Relaxed structures from a DFT study of one H2 molecule in porous organosilicate glass (SiCOH) with two methyl groups to three Si (modelled as Si27C18O45H54)

They can include metastable forms, forms that only their symmetry keeps from distorting, and reference structures, such as a clean host or a free molecule. Many lattices were held, and may come from another functional. Learned potentials proposed many of the starting structures, and made any amorphous part.

A cell of the film with one added H2 (18 C, 56 H, 45 O and 27 Si atoms), relaxed in r2SCAN+rVV10:
146
Lattice="13.2797 -0.2623 0.3669 -0.2554 13.3476 0.0317 0.3638 0.0324 12.6453" pbc="T T T"
Si 6.66 3.287 0.296
O 10.137 1.561 0.42
O 3.377 0.475 0.525
O 8.251 3.388 0.546
O 4.2 6.511 0.608
O 5.024 8.996 0.641
Si 3.714 8.046 0.709
O 6.705 10.991 0.715
Si 11.994 4.658 0.981
Si 12.081 12.329 1.018
Si 7.431 12.376 1.078
O 11.675 8.321 1.187
Si 9.537 2.765 1.304
H 1.351 2.511 1.399
O 6.581 0.102 1.544
O 10.655 3.897 1.499
O 5.953 2.649 1.606
H 12.527 1.303 1.7
H 0.634 5.97 1.716
O 12.011 10.884 1.738
H 2.893 3.275 1.788
Si 3.044 0.862 2.066
C 2.195 2.488 2.094
O 2.928 8.229 2.096
O 0.565 9.357 2.06
C 12.366 0.348 2.209
Si 12.269 9.383 2.249
O 8.515 12.125 2.248
C 12.999 5.207 2.419
Si 5.965 1.281 2.466
H 11.403 0.408 2.725
H 0.011 4.622 2.68
O 9.117 2.199 2.753
O 1.933 13.032 2.812
H 13.157 0.198 2.946
O 4.457 0.93 2.893
H 12.428 5.913 3.033
Si 1.873 9.086 2.983
H 1.828 2.73 3.096
O 2.573 10.511 3.346
O 11.514 9.157 3.662
O 6.837 1.453 3.816
Si 8.568 11.991 3.874
Si 2.067 11.915 3.992
Si 8.437 1.625 4.109
H 6.902 10.205 4.122
H 6.143 11.797 4.163
H 1.026 7.171 4.266
O 9.865 11.122 4.261
O 9.041 0.149 4.442
C 1.444 8.153 4.509
C 7.014 11.226 4.502
O 0.566 11.678 4.566
H 11.688 0.002 4.851
H 8.866 8.196 4.881
Si 10.675 9.851 4.868
H 4.243 12.481 4.988
H 2.33 7.999 5.133
H 0.702 8.704 5.097
H 8.292 3.743 5.319
C 3.209 12.444 5.334
C 8.723 2.757 5.519
C 9.552 8.611 5.626
H 6.988 11.192 5.595
H 3.208 0.095 5.668
H 9.794 2.884 5.702
C 12.176 -0.048 5.825
H 12.906 0.769 5.883
O 11.693 10.426 6.001
H 10.127 7.782 6.051
Si 12.741 11.669 6.096
H 3.145 11.747 6.176
H 8.266 2.362 6.431
H 8.959 9.056 6.431
H 11.417 0.122 6.591
O 0.194 11.862 7.185
H 8.932 12.538 7.24
H 1.837 1.339 7.394
H 11.732 2.832 7.849
H 10.241 1.883 7.926
H 9.155 12.234 7.883
H 3.036 3.848 8.033
H 2.948 0.176 8.146
C 1.986 0.685 8.26
H 6.236 0.795 8.284
C 10.986 2.411 8.53
H 4.476 4.751 8.508
Si 0.34 12.84 8.476
H 7.022 2.351 8.609
H 0.36 4.696 8.632
C 3.457 4.492 8.812
H 2.871 5.415 8.836
H 1.19 8.956 8.907
O 12.466 0.026 8.975
C 6.788 1.369 9.035
H 10.475 3.236 9.036
H 7.735 0.858 9.239
H 2.051 1.309 9.157
H 2.403 7.689 9.166
H 2.88 9.393 9.168
C 2.092 8.694 9.469
Si 11.725 1.244 9.743
O 0.57 11.897 9.78
H 6.249 5.941 9.895
C 13.331 4.676 10.022
H 12.265 4.926 10.006
H 0.59 5.836 9.974
H 4.991 7.162 10.165
H 11.451 7.664 10.162
H 5.347 9.787 10.233
O 4.41 2.316 10.33
H 6.398 11.212 10.347
Si 3.452 3.62 10.44
O 10.511 0.616 10.632
Si 5.829 1.565 10.588
C 5.793 6.595 10.646
H 7.062 9.599 10.64
O 12.811 1.958 10.725
O 1.951 3.139 10.831
Si 0.371 3.537 10.815
C 6.181 10.232 10.785
H 11.573 9.263 10.915
H 6.56 7.302 10.975
C 11.297 8.217 11.093
O 2.774 12.449 11.083
O 5.467 0.105 11.211
Si 1.279 11.84 11.228
H 10.23 8.19 11.335
Si 1.786 8.797 11.284
O 6.732 2.409 11.641
O 4.017 4.572 11.629
O 0.609 7.774 11.739
O 1.321 10.297 11.698
Si 5.184 5.61 12.081
O 3.146 8.418 12.074
Si 3.99 12.809 12.089
Si 10.316 0.247 12.191
O 0.486 12.688 12.343
O 8.567 12.998 12.426
Si 12.292 7.511 12.467
Si 5.778 10.43 12.571
O 13.21 3.662 12.695
O 6.437 4.797 12.717
O 11.88 5.96 12.724
O 11.15 12.5 12.68
O 4.518 11.446 12.776

A cell of the film with one added H2 (18 C, 56 H, 45 O and 27 Si atoms), relaxed in r2SCAN+rVV10:
146
Lattice="13.2797 -0.2623 0.3669 -0.2554 13.3476 0.0317 0.3638 0.0324 12.6453" pbc="T T T"
Si 6.658 3.292 0.302
O 10.12 1.557 0.434
O 3.416 0.464 0.52
O 8.249 3.402 0.548
O 4.187 6.507 0.611
Si 3.719 8.048 0.722
O 5.04 8.986 0.673
O 6.71 10.991 0.776
Si 12.005 4.658 0.969
Si 12.092 12.341 1.005
O 11.681 8.334 1.149
Si 7.445 12.381 1.099
Si 9.534 2.777 1.306
H 1.368 2.488 1.367
O 10.66 3.905 1.481
O 6.603 0.12 1.551
O 5.955 2.661 1.617
H 12.532 1.312 1.707
H 0.648 5.956 1.71
O 12.014 10.893 1.719
H 2.9 3.264 1.771
O 0.559 9.361 2.049
Si 3.063 0.853 2.056
C 2.204 2.473 2.072
O 2.923 8.23 2.104
C 12.374 0.351 2.206
Si 12.265 9.389 2.223
O 8.539 12.147 2.264
C 13.008 5.2 2.41
Si 5.974 1.291 2.475
H 11.41 0.402 2.722
H 0.011 4.613 2.672
O 9.12 2.231 2.764
O 1.948 13.019 2.79
H 13.166 0.197 2.942
O 4.468 0.928 2.898
H 12.44 5.909 3.022
Si 1.856 9.08 2.984
H 1.824 2.716 3.069
O 2.548 10.502 3.372
O 11.496 9.159 3.627
O 6.844 1.466 3.827
Si 8.586 12.016 3.891
Si 2.056 11.921 3.99
Si 8.444 1.649 4.118
H 6.912 10.236 4.148
H 0.995 7.152 4.237
H 6.16 11.832 4.182
O 9.877 11.139 4.281
O 9.058 0.177 4.449
C 1.406 8.133 4.496
C 7.029 11.259 4.521
O 0.547 11.726 4.558
H 11.679 0.01 4.861
H 8.853 8.202 4.852
Si 10.677 9.843 4.852
H 4.236 12.42 5.012
H 2.281 7.978 5.133
H 0.652 8.677 5.075
H 8.283 3.768 5.32
C 3.194 12.452 5.334
C 8.719 2.786 5.527
H 3.237 0.127 5.626
C 9.548 8.601 5.598
H 7.006 11.233 5.615
H 9.789 2.921 5.712
C 12.101 -0.08 5.861
H 12.784 0.763 6.021
H 10.121 7.762 6.004
O 11.712 10.389 5.985
Si 12.723 11.661 6.098
H 3.074 11.79 6.198
H 8.262 2.392 6.439
H 8.964 9.036 6.415
H 11.283 0.01 6.58
O 0.181 11.856 7.184
H 1.761 1.376 7.374
H 11.746 2.83 7.848
H 10.251 1.888 7.91
H 3.04 3.835 8.037
H 2.916 0.227 8.077
C 1.949 0.715 8.228
H 4.536 11.624 8.216
H 6.259 0.838 8.272
C 10.993 2.411 8.522
H 4.483 4.734 8.512
Si 0.329 12.843 8.469
H 7.078 2.368 8.643
H 0.377 4.683 8.625
C 3.463 4.478 8.816
H 2.88 5.403 8.841
H 1.237 8.974 8.899
H 4.243 11.845 8.865
O 12.446 0.008 8.987
C 6.815 1.382 9.041
H 10.481 3.238 9.024
H 2.026 1.33 9.129
H 7.748 0.844 9.245
H 2.429 7.689 9.171
H 2.932 9.386 9.177
C 2.13 8.698 9.471
Si 11.716 1.241 9.743
O 0.593 11.908 9.77
H 6.218 5.946 9.888
C 13.347 4.664 10.013
H 12.283 4.919 9.996
H 0.61 5.823 9.966
H 11.523 7.635 10.121
H 4.945 7.15 10.166
H 5.473 9.751 10.249
O 4.42 2.304 10.334
Si 3.456 3.604 10.443
H 6.515 11.179 10.399
O 10.493 0.638 10.635
Si 5.844 1.56 10.589
C 5.758 6.594 10.643
O 12.809 1.951 10.72
H 7.17 9.571 10.735
O 1.955 3.116 10.826
Si 0.378 3.524 10.808
C 6.281 10.202 10.834
H 11.629 9.244 10.856
H 6.517 7.312 10.965
C 11.35 8.201 11.042
O 2.794 12.447 11.08
O 5.49 0.09 11.196
Si 1.294 11.847 11.221
H 10.278 8.176 11.263
Si 1.81 8.805 11.282
O 4.008 4.558 11.637
O 6.734 2.401 11.656
O 0.641 7.772 11.736
O 1.327 10.303 11.689
Si 5.169 5.606 12.083
O 3.169 8.444 12.082
Si 4.018 12.797 12.082
Si 10.312 0.251 12.191
O 0.502 12.698 12.335
Si 12.32 7.51 12.442
O 8.572 12.977 12.431
Si 5.811 10.415 12.601
O 13.218 3.655 12.687
O 6.43 4.799 12.711
O 11.904 5.961 12.708
O 11.166 12.518 12.663
O 4.541 11.427 12.758

A cell of the film with one added H2 (18 C, 56 H, 45 O and 27 Si atoms), relaxed in r2SCAN+rVV10:
146
Lattice="13.2797 -0.2623 0.3669 -0.2554 13.3476 0.0317 0.3638 0.0324 12.6453" pbc="T T T"
Si 6.661 3.278 0.283
O 10.155 1.567 0.411
O 3.385 0.47 0.526
O 8.254 3.381 0.523
O 4.195 6.513 0.594
O 5.026 8.993 0.614
Si 3.712 8.049 0.692
O 6.719 10.976 0.689
Si 11.989 4.669 0.98
Si 12.095 12.342 1.035
Si 7.446 12.351 1.082
O 11.661 8.354 1.161
Si 9.539 2.765 1.29
H 1.358 2.503 1.402
O 10.648 3.906 1.491
O 6.595 0.066 1.568
O 5.966 2.615 1.585
H 12.53 1.32 1.712
H 0.628 5.972 1.725
H 2.902 3.266 1.783
O 12.032 10.902 1.766
Si 3.051 0.855 2.067
C 2.204 2.481 2.095
O 2.935 8.239 2.083
O 0.559 9.337 2.051
C 12.373 0.364 2.222
Si 12.267 9.386 2.243
O 8.527 12.073 2.251
C 12.992 5.206 2.423
Si 5.974 1.261 2.466
H 11.409 0.419 2.738
O 9.111 2.194 2.734
H 0.004 4.615 2.676
O 1.936 13.027 2.811
O 4.465 0.918 2.893
H 13.164 0.219 2.961
H 12.422 5.907 3.044
Si 1.868 9.076 2.974
H 1.841 2.729 3.097
O 2.549 10.505 3.354
O 11.508 9.144 3.651
O 6.84 1.456 3.818
Si 8.575 11.973 3.88
Si 2.056 11.914 3.996
Si 8.444 1.619 4.096
H 1.042 7.14 4.24
H 6.92 10.185 4.166
H 6.146 11.77 4.154
O 9.868 11.108 4.292
O 9.047 0.142 4.418
C 1.443 8.127 4.491
C 7.02 11.218 4.516
O 0.552 11.703 4.572
H 11.673 -0.019 4.865
H 8.866 8.174 4.871
Si 10.68 9.824 4.871
H 4.24 12.453 4.991
H 2.325 7.985 5.123
H 0.686 8.663 5.075
H 8.326 3.743 5.294
C 3.204 12.434 5.337
C 8.747 2.754 5.501
C 9.56 8.573 5.617
H 6.984 11.215 5.61
H 3.217 0.089 5.667
H 9.82 2.871 5.679
C 12.103 -0.095 5.864
H 12.784 0.751 6.01
H 10.139 7.736 6.016
O 11.709 10.38 6.004
Si 12.726 11.648 6.111
H 3.129 11.74 6.181
H 8.289 2.371 6.417
H 8.976 9.001 6.438
H 11.29 0 6.588
O 0.188 11.848 7.196
H 1.858 1.316 7.378
H 10.233 1.895 7.939
H 11.72 2.851 7.868
H 3.02 3.866 8.026
H 2.957 0.157 8.152
C 1.998 0.672 8.253
H 6.218 0.789 8.267
C 10.978 2.418 8.546
H 4.468 4.76 8.497
Si 0.343 12.838 8.478
H 7.019 2.341 8.58
H 0.352 4.699 8.626
C 3.449 4.504 8.805
H 2.868 5.43 8.838
H 1.169 8.995 8.907
O 12.478 0.04 8.966
C 6.777 1.364 9.012
H 2.06 1.307 9.142
H 10.467 3.235 9.065
H 2.374 7.715 9.148
H 7.72 0.845 9.218
H 2.864 9.415 9.162
C 2.072 8.719 9.462
Si 11.729 1.245 9.746
O 0.563 11.909 9.792
H 6.279 5.92 9.904
C 13.323 4.68 10.015
H 12.256 4.925 10
H 0.579 5.843 9.966
H 11.429 7.646 10.149
H 5.033 7.158 10.158
H 5.344 9.784 10.212
O 4.401 2.317 10.307
H 6.395 11.21 10.32
Si 3.45 3.625 10.429
H 9.36 5.445 10.389
O 10.524 0.599 10.635
Si 5.822 1.571 10.568
C 5.823 6.581 10.649
H 7.06 9.597 10.612
O 12.811 1.962 10.73
O 1.948 3.149 10.828
Si 0.368 3.545 10.812
C 6.18 10.23 10.759
H 11.562 9.255 10.883
H 6.597 7.278 10.984
H 9.469 5.262 11.102
C 11.283 8.213 11.074
O 2.777 12.452 11.081
O 5.469 0.115 11.204
Si 1.28 11.85 11.236
H 10.217 8.191 11.322
Si 1.776 8.807 11.278
O 6.727 2.427 11.612
O 4.027 4.568 11.618
O 0.598 7.784 11.729
O 1.318 10.307 11.707
Si 5.191 5.606 12.08
O 3.139 8.419 12.061
Si 3.997 12.812 12.083
Si 10.331 0.244 12.196
O 0.498 12.701 12.357
O 8.581 12.999 12.442
Si 12.281 7.523 12.454
Si 5.786 10.427 12.548
O 13.208 3.678 12.691
O 6.432 4.791 12.738
O 11.871 5.975 12.732
O 11.164 12.501 12.697
O 4.531 11.447 12.762

A cell of the film with one added H2 (18 C, 56 H, 45 O and 27 Si atoms), relaxed in r2SCAN+rVV10:
146
Lattice="13.2797 -0.2623 0.3669 -0.2554 13.3476 0.0317 0.3638 0.0324 12.6453" pbc="T T T"
Si 6.665 3.297 0.294
O 10.138 1.568 0.41
O 3.378 0.48 0.523
O 8.256 3.401 0.543
O 4.2 6.518 0.608
O 5.031 9.003 0.644
Si 3.718 8.055 0.709
O 6.71 10.998 0.724
Si 12.005 4.658 0.977
Si 12.082 12.335 1.018
Si 7.441 12.385 1.076
O 11.682 8.324 1.173
Si 9.542 2.771 1.298
H 1.351 2.512 1.403
O 6.592 0.113 1.538
O 10.665 3.899 1.493
O 5.959 2.659 1.604
H 12.521 1.308 1.709
H 0.647 5.963 1.717
O 12.005 10.888 1.733
H 2.895 3.279 1.78
H 8.324 9.037 1.85
H 8.964 8.67 1.964
Si 3.049 0.868 2.065
C 2.199 2.493 2.094
O 2.93 8.241 2.095
O 0.565 9.367 2.055
C 12.363 0.35 2.213
Si 12.268 9.386 2.238
O 8.529 12.137 2.244
C 13.008 5.204 2.418
Si 5.972 1.289 2.462
H 11.4 0.404 2.731
O 9.121 2.202 2.744
H 0.014 4.618 2.68
O 1.939 13.038 2.811
H 13.155 0.199 2.949
O 4.465 0.935 2.888
H 12.439 5.913 3.029
Si 1.869 9.091 2.982
H 1.838 2.739 3.097
O 2.561 10.516 3.359
O 11.507 9.151 3.646
O 6.842 1.461 3.813
Si 8.581 11.998 3.87
Si 2.064 11.926 3.997
Si 8.444 1.631 4.103
H 6.926 10.202 4.116
H 6.153 11.788 4.14
H 1.002 7.173 4.246
O 9.878 11.131 4.262
O 9.046 0.156 4.438
C 1.432 8.147 4.499
C 7.026 11.227 4.489
O 0.559 11.709 4.57
H 11.696 0.011 4.858
H 8.847 8.21 4.865
Si 10.675 9.845 4.856
H 4.247 12.463 4.989
H 2.317 7.977 5.119
H 0.697 8.701 5.093
H 8.31 3.758 5.295
C 3.212 12.451 5.335
C 8.733 2.772 5.506
C 9.543 8.609 5.609
H 6.99 11.2 5.583
H 3.23 0.112 5.656
H 9.804 2.893 5.692
C 12.121 -0.075 5.859
H 12.808 0.766 6.012
H 10.114 7.77 6.02
O 11.703 10.402 5.99
Si 12.73 11.661 6.103
H 3.134 11.765 6.185
H 8.27 2.389 6.421
H 8.962 9.05 6.425
H 11.305 0.024 6.579
O 0.187 11.852 7.19
H 1.859 1.321 7.386
H 10.258 1.899 7.917
H 11.746 2.853 7.854
H 3.034 3.861 8.03
H 2.957 0.15 8.143
C 2 0.668 8.255
H 6.252 0.789 8.288
C 10.998 2.424 8.528
H 4.479 4.759 8.499
Si 0.343 12.836 8.476
H 7.069 2.328 8.614
H 0.369 4.7 8.63
C 3.461 4.503 8.807
H 2.877 5.428 8.836
H 1.202 8.979 8.905
O 12.477 0.035 8.969
C 6.809 1.354 9.041
H 10.483 3.245 9.038
H 2.07 1.294 9.149
H 2.417 7.712 9.158
H 2.891 9.416 9.171
H 7.742 0.823 9.258
C 2.104 8.714 9.467
Si 11.735 1.251 9.739
O 0.567 11.902 9.786
H 6.256 5.964 9.897
C 13.342 4.678 10.02
H 12.276 4.927 10.006
H 0.601 5.839 9.972
H 4.989 7.175 10.168
H 11.448 7.662 10.151
H 5.375 9.784 10.235
O 4.426 2.327 10.317
Si 3.462 3.627 10.433
H 6.407 11.223 10.354
O 10.518 0.623 10.624
Si 5.839 1.57 10.586
C 5.793 6.611 10.649
O 12.82 1.961 10.723
H 7.089 9.62 10.655
O 1.963 3.139 10.824
Si 0.384 3.538 10.812
C 6.199 10.241 10.791
H 11.566 9.26 10.909
H 6.554 7.322 10.983
C 11.298 8.213 11.085
O 2.777 12.452 11.083
O 5.469 0.113 11.211
Si 1.28 11.846 11.232
H 10.233 8.179 11.335
Si 1.794 8.806 11.281
O 6.74 2.416 11.641
O 4.023 4.579 11.624
O 0.617 7.778 11.727
O 1.323 10.303 11.703
Si 5.187 5.619 12.08
O 3.154 8.429 12.073
Si 3.994 12.815 12.088
Si 10.321 0.254 12.181
O 0.492 12.695 12.35
O 8.573 12.999 12.418
Si 12.301 7.511 12.455
Si 5.786 10.438 12.575
O 13.225 3.663 12.693
O 6.441 4.806 12.713
O 11.894 5.96 12.719
O 11.158 12.51 12.672
O 4.524 11.452 12.775

A cell of the film with one added H2 (18 C, 56 H, 45 O and 27 Si atoms), relaxed in r2SCAN+rVV10:
146
Lattice="13.2797 -0.2623 0.3669 -0.2554 13.3476 0.0317 0.3638 0.0324 12.6453" pbc="T T T"
Si 6.669 3.302 0.269
O 10.146 1.58 0.39
O 3.385 0.483 0.504
O 8.262 3.412 0.51
O 4.208 6.525 0.586
O 5.039 9.01 0.624
Si 3.727 8.062 0.688
O 6.717 11.006 0.698
Si 12.008 4.671 0.955
Si 12.095 12.351 0.997
O 11.685 8.346 1.142
Si 7.449 12.388 1.06
Si 9.545 2.784 1.272
H 1.363 2.517 1.375
O 6.603 0.116 1.528
O 10.665 3.914 1.469
O 5.971 2.663 1.583
H 12.533 1.325 1.685
H 0.65 5.973 1.695
O 12.024 10.906 1.715
H 2.903 3.284 1.765
Si 3.057 0.872 2.045
O 0.572 9.369 2.03
C 2.206 2.496 2.072
O 2.938 8.247 2.074
C 12.376 0.367 2.19
Si 12.277 9.4 2.212
O 8.534 12.129 2.228
Si 5.98 1.296 2.445
C 13.011 5.214 2.396
H 11.412 0.421 2.708
O 9.119 2.219 2.718
H 0.018 4.628 2.658
O 1.946 13.043 2.793
H 13.168 0.218 2.927
O 4.472 0.942 2.868
H 12.442 5.923 3.008
Si 1.875 9.095 2.959
H 1.837 2.74 3.073
O 2.565 10.521 3.337
O 11.516 9.167 3.619
O 6.848 1.472 3.797
Si 8.584 12.008 3.856
Si 2.068 11.929 3.977
Si 8.451 1.645 4.08
H 6.913 10.228 4.127
H 6.156 11.821 4.13
H 1.021 7.173 4.226
O 9.873 11.133 4.255
O 9.06 0.171 4.409
C 1.438 8.153 4.477
C 7.025 11.257 4.486
O 0.563 11.712 4.55
H 11.701 0.01 4.838
H 8.856 8.214 4.819
Si 10.682 9.848 4.835
H 4.25 12.472 4.971
H 2.321 7.996 5.104
H 0.693 8.7 5.064
H 8.322 3.771 5.276
C 3.214 12.454 5.317
C 8.745 2.784 5.484
H 3.227 0.111 5.642
C 9.563 8.588 5.565
H 6.99 11.245 5.58
H 9.818 2.904 5.664
C 12.124 -0.075 5.839
H 10.146 7.737 5.93
H 12.81 0.766 5.995
O 11.708 10.402 5.972
Si 12.734 11.661 6.084
H 3.14 11.764 6.165
H 8.287 2.401 6.4
H 8.995 8.992 6.408
H 11.306 0.021 6.558
O 0.192 11.852 7.171
H 1.862 1.325 7.37
H 11.748 2.846 7.825
H 10.261 1.892 7.892
H 3.034 3.87 8.01
H 2.96 0.153 8.126
C 2.003 0.67 8.238
H 6.245 0.808 8.261
C 11.001 2.419 8.501
H 4.479 4.77 8.478
Si 0.348 12.837 8.457
H 7.065 2.345 8.594
H 0.345 4.711 8.606
C 3.461 4.512 8.787
H 2.877 5.436 8.818
H 1.201 8.987 8.89
O 12.48 0.034 8.953
C 6.804 1.369 9.016
H 10.486 3.24 9.01
H 2.072 1.295 9.133
H 2.419 7.722 9.138
H 2.89 9.427 9.15
H 7.738 0.835 9.228
C 2.105 8.723 9.449
Si 11.738 1.253 9.717
O 0.574 11.9 9.765
H 0.582 5.851 9.948
H 6.25 5.963 9.869
C 13.326 4.687 9.999
H 12.258 4.93 9.995
H 4.994 7.185 10.149
H 11.497 7.658 10.121
H 9.25 5.287 10.156
H 5.374 9.795 10.212
O 4.422 2.333 10.299
H 6.42 11.224 10.331
Si 3.462 3.635 10.413
O 10.521 0.629 10.605
Si 5.838 1.578 10.563
C 5.797 6.613 10.624
H 7.087 9.614 10.629
O 12.822 1.968 10.7
O 1.96 3.153 10.801
Si 0.38 3.548 10.788
C 6.204 10.244 10.768
H 9.229 5.125 10.883
H 11.604 9.264 10.865
H 6.567 7.317 10.954
C 11.33 8.218 11.046
O 2.784 12.457 11.06
O 5.474 0.119 11.188
Si 1.288 11.852 11.211
H 10.26 8.187 11.276
Si 1.802 8.814 11.264
O 6.739 2.423 11.617
O 4.025 4.586 11.604
O 0.631 7.782 11.716
O 1.329 10.31 11.688
Si 5.191 5.625 12.057
O 3.165 8.439 12.05
Si 4 12.82 12.066
Si 10.329 0.263 12.164
O 0.501 12.708 12.324
Si 12.312 7.523 12.433
O 8.582 13.009 12.406
Si 5.793 10.443 12.552
O 13.222 3.672 12.67
O 6.444 4.812 12.692
O 11.898 5.974 12.701
O 11.166 12.521 12.656
O 4.531 11.456 12.752

A cell of the film with one added H2 (18 C, 56 H, 45 O and 27 Si atoms), relaxed in r2SCAN+rVV10:
146
Lattice="13.2797 -0.2623 0.3669 -0.2554 13.3476 0.0317 0.3638 0.0324 12.6453" pbc="T T T"
Si 6.672 3.306 0.275
O 10.14 1.576 0.396
O 3.374 0.495 0.502
O 8.263 3.415 0.526
O 4.206 6.526 0.586
O 5.03 9.014 0.628
Si 3.721 8.062 0.688
O 6.713 11.007 0.693
Si 12.013 4.668 0.955
Si 12.09 12.349 0.987
O 11.673 8.35 1.122
Si 7.447 12.389 1.05
Si 9.548 2.783 1.28
H 1.365 2.537 1.391
O 6.603 0.119 1.52
O 10.672 3.91 1.47
O 5.966 2.664 1.583
H 12.535 1.322 1.678
H 0.652 5.979 1.693
O 12.013 10.905 1.708
H 2.913 3.293 1.775
Si 3.054 0.88 2.046
O 0.559 9.365 2.018
C 2.212 2.509 2.083
O 2.926 8.245 2.07
C 12.374 0.364 2.182
Si 12.264 9.396 2.2
O 8.535 12.132 2.217
Si 5.979 1.295 2.441
C 13.016 5.216 2.394
H 11.411 0.42 2.699
O 9.127 2.221 2.729
H 0.026 4.631 2.655
O 1.94 13.051 2.79
H 13.165 0.211 2.919
O 4.472 0.938 2.865
H 12.444 5.922 3.008
Si 1.86 9.096 2.951
H 1.85 2.752 3.087
O 2.551 10.523 3.325
O 11.502 9.158 3.607
O 6.848 1.469 3.793
Si 8.58 12.004 3.845
Si 2.06 11.932 3.969
Si 8.45 1.64 4.083
H 6.907 10.225 4.103
H 6.151 11.817 4.111
H 1.018 7.171 4.221
O 9.868 11.127 4.244
O 9.056 0.163 4.406
C 1.421 8.158 4.47
C 7.018 11.251 4.466
O 0.555 11.719 4.542
H 11.686 0.01 4.835
H 8.858 8.197 4.833
Si 10.677 9.843 4.827
H 0.663 8.7 5.046
H 4.246 12.451 4.969
H 2.299 8.016 5.108
H 8.305 3.756 5.29
C 3.209 12.449 5.31
C 8.736 2.771 5.493
H 3.235 0.111 5.63
C 9.553 8.598 5.577
H 6.98 11.236 5.56
H 9.807 2.899 5.676
C 12.111 -0.075 5.835
H 12.795 0.767 5.99
H 10.128 7.761 5.983
O 11.705 10.4 5.96
Si 12.726 11.663 6.077
H 3.123 11.765 6.161
H 8.278 2.379 6.406
H 8.969 9.032 6.395
H 11.294 0.019 6.555
O 0.184 11.855 7.164
H 1.835 1.336 7.355
H 11.782 2.829 7.811
H 10.277 1.905 7.888
H 3.053 3.863 8.006
H 2.951 0.176 8.103
C 1.99 0.683 8.221
H 6.259 0.78 8.278
Si 0.345 12.838 8.45
C 11.027 2.426 8.492
H 4.492 4.768 8.481
H 7.075 2.323 8.594
H 0.369 4.703 8.606
C 3.473 4.507 8.785
H 2.886 5.429 8.811
H 1.204 8.98 8.883
O 12.475 0.027 8.96
C 6.816 1.352 9.027
H 10.527 3.264 8.988
H 2.058 1.309 9.116
H 2.416 7.71 9.137
H 2.895 9.413 9.144
H 7.751 0.823 9.248
C 2.106 8.714 9.444
Si 11.743 1.257 9.717
O 0.586 11.9 9.754
H 0.601 5.845 9.946
H 6.264 5.966 9.876
C 13.344 4.682 9.996
H 12.276 4.928 9.985
H 11.504 7.622 10.103
H 5.01 7.19 10.15
H 5.339 9.813 10.218
O 4.433 2.331 10.298
H 6.399 11.232 10.334
Si 3.471 3.633 10.412
H 9.286 5.394 10.394
O 10.517 0.647 10.603
Si 5.847 1.576 10.57
C 5.809 6.617 10.63
H 7.053 9.614 10.621
O 12.831 1.965 10.702
O 1.971 3.149 10.803
Si 0.39 3.545 10.79
H 11.597 9.237 10.828
C 6.177 10.252 10.768
H 6.579 7.319 10.964
C 11.328 8.192 11.02
H 9.371 5.11 11.078
O 2.788 12.458 11.061
O 5.478 0.122 11.204
H 10.258 8.156 11.243
Si 1.291 11.851 11.204
Si 1.801 8.811 11.258
O 6.748 2.429 11.619
O 4.035 4.586 11.601
O 0.628 7.781 11.711
O 1.331 10.309 11.679
O 3.163 8.436 12.047
Si 5.196 5.628 12.06
Si 3.997 12.826 12.074
Si 10.325 0.267 12.159
O 0.498 12.703 12.316
Si 12.308 7.517 12.42
O 8.578 13.008 12.395
Si 5.782 10.448 12.557
O 11.164 12.524 12.643
O 13.23 3.671 12.67
O 6.448 4.816 12.699
O 11.898 5.969 12.698
O 4.524 11.465 12.768
